Relaxed surfaces of Zr3GaN (Cmcm)

Miller indices refer to the conventional cell with roughly a = 3.4 Å, b = 11.4 Å, c = 8.9 Å. A slab's termination, or an adsorbate's site, needn't be the most stable one. Unless it was free, the lattice is the bulk crystal's, which may come from another functional.

A (010) slab (8 Ga, 8 N and 24 Zr atoms), relaxed in RPBE:
40
Lattice="3.418 0 0 0 17.8851 0 0 0 26.5931" pbc="T T F"
Ga 0 15.769 7.528
Ga 1.709 11.001 7.682
Zr 1.709 13.842 8.865
Zr 1.709 8.363 9.049
Zr 1.709 17.525 8.964
Zr 1.709 5 9.114
Zr 0 2.275 9.94
Zr 0 11.132 9.852
N 0 13.416 10.306
N 0 0.044 10.412
N 0 8.876 10.4
N 0 4.499 10.473
Zr 0 15.668 10.913
Zr 0 6.69 11.106
Zr 1.709 13.001 11.788
Zr 1.709 0.437 11.886
Zr 1.709 4.054 11.944
Zr 1.709 9.336 11.872
Ga 0 11.19 13.238
Ga 1.709 15.654 13.204
Ga 0 2.232 13.389
Ga 1.709 6.696 13.355
Zr 0 13.831 14.65
Zr 0 8.55 14.721
Zr 0 17.449 14.708
Zr 0 4.884 14.805
Zr 1.709 11.195 15.487
Zr 1.709 2.217 15.68
N 1.709 13.386 16.12
N 1.709 9.009 16.193
N 1.709 17.842 16.181
N 1.709 4.469 16.287
Zr 1.709 6.753 16.741
Zr 1.709 15.611 16.653
Zr 0 9.522 17.545
Zr 0 12.885 17.479
Zr 0 0.36 17.629
Zr 0 4.043 17.728
Ga 0 6.884 18.911
Ga 1.709 2.116 19.065

A (010) slab with H added as an adsorbate (16 Ga, 1 H, 16 N and 48 Zr atoms), relaxed in RPBE with the first 44 atoms held:
81
Lattice="6.836 0 0 0 17.8851 0 0 0 26.5931" pbc="T T F"
Ga 0 15.769 6.278
Ga 3.418 15.769 6.278
Ga 1.709 11.001 6.432
Ga 5.127 11.001 6.432
Zr 1.709 13.842 7.615
Zr 5.127 13.842 7.615
Zr 1.709 17.525 7.714
Zr 5.127 17.525 7.714
Zr 1.709 8.363 7.799
Zr 5.127 8.363 7.799
Zr 1.709 5 7.864
Zr 5.127 5 7.864
Zr 0 11.132 8.602
Zr 3.418 11.132 8.602
Zr 0 2.275 8.69
Zr 3.418 2.275 8.69
N 0 8.876 9.15
N 3.418 8.876 9.15
N 0 13.416 9.056
N 3.418 13.416 9.056
N 0 0.044 9.162
N 3.418 0.044 9.162
N 0 4.499 9.223
N 3.418 4.499 9.223
Zr 0 15.668 9.663
Zr 3.418 15.668 9.663
Zr 0 6.69 9.856
Zr 3.418 6.69 9.856
Zr 1.709 13.001 10.538
Zr 5.127 13.001 10.538
Zr 1.709 0.437 10.636
Zr 5.127 0.437 10.636
Zr 1.709 9.336 10.622
Zr 5.127 9.336 10.622
Zr 1.709 4.054 10.694
Zr 5.127 4.054 10.694
Ga 0 11.19 11.988
Ga 3.418 11.19 11.988
Ga 1.709 15.654 11.954
Ga 5.127 15.654 11.954
Ga 0 2.232 12.139
Ga 3.418 2.232 12.139
Ga 1.709 6.696 12.105
Ga 5.127 6.696 12.105
Zr 0 13.838 13.41
Zr 3.418 13.832 13.397
Zr 3.418 4.877 13.541
Zr 0 8.561 13.456
Zr 3.418 8.558 13.458
Zr 3.418 17.423 13.491
Zr 0 17.457 13.459
Zr 0 4.873 13.551
Zr 1.713 11.192 14.23
Zr 5.123 11.192 14.23
Zr 1.715 2.219 14.437
Zr 5.121 2.219 14.437
N 1.71 9.012 14.933
N 5.126 9.012 14.933
N 1.717 13.388 14.866
N 5.119 13.388 14.866
N 1.705 4.474 15.028
N 5.131 4.474 15.028
N 1.701 17.839 14.951
N 5.135 17.839 14.951
Zr 1.707 6.758 15.468
Zr 5.129 6.758 15.468
Zr 1.64 15.597 15.471
Zr 5.196 15.597 15.471
Zr 0 12.836 16.213
Zr 3.418 12.892 16.223
Zr 0 9.506 16.286
Zr 3.418 9.524 16.287
Zr 3.418 0.341 16.384
Zr 0 0.406 16.39
Zr 0 4.05 16.482
Zr 3.418 4.087 16.469
H 0 16.223 16.688
Ga 3.418 6.908 17.647
Ga 0 6.868 17.652
Ga 1.761 2.148 17.802
Ga 5.075 2.148 17.802

A (010) slab with H added as an adsorbate (16 Ga, 1 H, 16 N and 48 Zr atoms), relaxed in RPBE with the first 44 atoms held:
81
Lattice="6.836 0 0 0 17.8851 0 0 0 26.5931" pbc="T T F"
Ga 0 15.769 6.278
Ga 3.418 15.769 6.278
Ga 1.709 11.001 6.432
Ga 5.127 11.001 6.432
Zr 1.709 13.842 7.615
Zr 5.127 13.842 7.615
Zr 1.709 17.525 7.714
Zr 5.127 17.525 7.714
Zr 1.709 8.363 7.799
Zr 5.127 8.363 7.799
Zr 1.709 5 7.864
Zr 5.127 5 7.864
Zr 0 11.132 8.602
Zr 3.418 11.132 8.602
Zr 0 2.275 8.69
Zr 3.418 2.275 8.69
N 0 8.876 9.15
N 3.418 8.876 9.15
N 0 13.416 9.056
N 3.418 13.416 9.056
N 0 0.044 9.162
N 3.418 0.044 9.162
N 0 4.499 9.223
N 3.418 4.499 9.223
Zr 0 15.668 9.663
Zr 3.418 15.668 9.663
Zr 0 6.69 9.856
Zr 3.418 6.69 9.856
Zr 1.709 13.001 10.538
Zr 5.127 13.001 10.538
Zr 1.709 0.437 10.636
Zr 5.127 0.437 10.636
Zr 1.709 9.336 10.622
Zr 5.127 9.336 10.622
Zr 1.709 4.054 10.694
Zr 5.127 4.054 10.694
Ga 0 11.19 11.988
Ga 3.418 11.19 11.988
Ga 1.709 15.654 11.954
Ga 5.127 15.654 11.954
Ga 0 2.232 12.139
Ga 3.418 2.232 12.139
Ga 1.709 6.696 12.105
Ga 5.127 6.696 12.105
Zr 0.002 13.83 13.399
Zr 3.416 13.83 13.399
Zr 3.422 4.873 13.548
Zr 6.832 4.873 13.548
Zr 3.42 8.557 13.462
Zr 6.834 8.557 13.462
Zr 0.002 17.45 13.463
Zr 3.416 17.45 13.463
Zr 1.709 11.196 14.236
Zr 5.127 11.195 14.238
Zr 1.709 2.211 14.435
Zr 5.127 2.22 14.437
N 1.709 9.012 14.935
N 5.127 9.006 14.941
N 1.709 13.386 14.871
N 5.127 13.383 14.87
N 1.709 17.832 14.929
N 5.127 17.843 14.922
N 1.709 4.477 15.019
N 5.127 4.468 15.035
Zr 1.709 15.601 15.413
Zr 5.127 15.599 15.396
Zr 5.127 6.746 15.484
Zr 1.709 6.754 15.46
Zr 0 12.881 16.225
Zr 3.418 12.881 16.225
Zr 0.002 9.516 16.289
Zr 3.416 9.516 16.289
Zr 3.425 0.363 16.366
Zr 6.829 0.363 16.366
Zr 0.029 4.049 16.467
Zr 3.389 4.049 16.467
H 5.127 0.439 17.726
Ga 0.022 6.894 17.652
Ga 3.396 6.894 17.652
Ga 1.709 2.132 17.809
Ga 5.127 2.29 17.821
